Relaxed surfaces of CdIn2O4 (Fd-3m)

Miller indices refer to the conventional cell with roughly a = 9.2 Å. A slab's termination, or an adsorbate's site, needn't be the most stable one. Unless it was free, the lattice is the bulk crystal's, which may come from another functional.

A (111) slab (8 Cd, 16 In and 32 O atoms), relaxed in r2SCAN+rVV10:
56
Lattice="6.4856 0 0 0 11.2334 0 0 0 24.971" pbc="T T F"
In 4.864 2.793 7.251
Cd 4.864 10.226 8.311
Cd 1.621 4.7 8.409
O 4.864 1.132 8.47
O 3.428 3.611 8.484
O 6.3 3.611 8.484
O 0.148 9.293 8.642
O 3.095 9.293 8.642
O 1.621 6.693 8.682
O 1.621 0.978 8.752
O 4.864 6.505 8.769
In 1.621 10.29 9.748
In 0.036 1.83 9.844
In 3.207 1.83 9.844
In 0.005 7.5 9.753
In 3.238 7.5 9.753
In 4.864 4.723 9.865
O 4.864 2.795 10.844
O 1.621 8.426 10.931
O 0.148 0.098 11.104
O 3.095 0.098 11.104
O 1.621 2.672 11.09
O 3.399 5.679 11.124
O 6.329 5.679 11.124
O 4.864 8.22 11.084
Cd 1.621 4.717 11.92
Cd 4.864 10.256 11.885
In 1.621 0.909 12.495
In 4.864 6.579 12.476
Cd 4.864 2.772 13.051
Cd 1.621 8.467 13.086
O 0.157 1.81 13.847
O 3.086 1.81 13.847
O 4.864 4.816 13.881
O 3.391 7.391 13.867
O 6.337 7.391 13.867
O 1.621 10.502 13.887
O 4.864 10.296 14.04
O 1.621 4.694 14.127
In 1.621 2.766 15.106
In 3.279 5.659 15.127
In 6.45 5.659 15.127
In 4.864 8.433 15.223
In 3.248 11.222 15.218
In 6.481 11.222 15.218
O 1.621 0.984 16.202
O 4.864 6.511 16.219
O 4.864 0.796 16.289
O 3.39 9.429 16.329
O 6.338 9.429 16.329
O 0.185 3.878 16.487
O 3.057 3.878 16.487
O 1.621 6.357 16.501
Cd 4.864 2.789 16.562
Cd 1.621 8.496 16.66
In 1.621 4.696 17.72

A (111) slab (12 Cd, 24 In and 48 O atoms), relaxed in r2SCAN+rVV10 with the first 34 atoms held:
84
Lattice="6.4856 0 0 0 11.2334 0 0 0 30.2664" pbc="T T F"
Cd 1.621 4.681 11.824
Cd 4.864 10.297 11.824
In 1.621 0.936 12.485
In 4.864 6.553 12.485
Cd 4.864 2.808 13.147
Cd 1.621 8.425 13.147
O 0.168 1.775 13.878
O 3.074 1.775 13.878
O 4.864 4.875 13.878
O 3.411 7.392 13.878
O 6.317 7.392 13.878
O 1.621 10.492 13.878
O 1.621 4.681 14.016
O 4.864 10.297 14.016
In 0 0 15.133
In 3.243 0 15.133
In 1.621 2.808 15.133
In 0 5.617 15.133
In 3.243 5.617 15.133
In 4.864 8.425 15.133
O 1.621 0.936 16.251
O 4.864 6.553 16.251
O 4.864 0.742 16.388
O 0.168 3.842 16.388
O 3.074 3.842 16.388
O 1.621 6.358 16.388
O 3.411 9.458 16.388
O 6.317 9.458 16.388
Cd 4.864 2.808 17.119
Cd 1.621 8.425 17.119
In 1.621 4.681 17.781
In 4.864 10.297 17.781
Cd 1.621 0.936 18.443
Cd 4.864 6.553 18.443
In 4.864 2.806 7.238
Cd 4.864 10.232 8.291
Cd 1.621 4.715 8.384
O 4.864 1.141 8.461
O 3.427 3.615 8.484
O 6.302 3.615 8.484
O 1.621 6.703 8.696
O 0.142 9.298 8.659
O 3.101 9.298 8.659
O 1.621 0.976 8.75
O 4.864 6.516 8.771
In 0.028 1.832 9.835
In 3.215 1.832 9.835
In 0.002 7.507 9.775
In 3.241 7.507 9.775
In 1.621 10.291 9.758
In 4.864 4.722 9.863
O 4.864 2.794 10.88
O 1.621 8.434 10.961
O 0.156 0.111 11.105
O 3.087 0.111 11.105
O 1.621 2.644 11.077
O 3.404 5.684 11.109
O 6.324 5.684 11.109
O 4.864 8.225 11.107
O 1.621 2.972 19.19
O 0.156 5.506 19.161
O 3.087 5.506 19.161
O 4.864 8.625 19.159
O 3.404 11.166 19.158
O 6.324 11.166 19.158
O 1.621 8.416 19.306
O 4.864 2.822 19.386
In 4.864 0.895 20.403
In 0.028 3.785 20.432
In 3.215 3.785 20.432
In 1.621 6.559 20.509
In 0.002 9.343 20.492
In 3.241 9.343 20.492
O 1.621 4.641 21.516
O 4.864 10.334 21.495
O 0.142 7.552 21.608
O 3.101 7.552 21.608
O 1.621 10.147 21.571
O 3.427 2.001 21.782
O 6.302 2.001 21.782
O 4.864 4.476 21.805
Cd 1.621 0.902 21.883
Cd 4.864 6.618 21.975
In 4.864 2.811 23.028
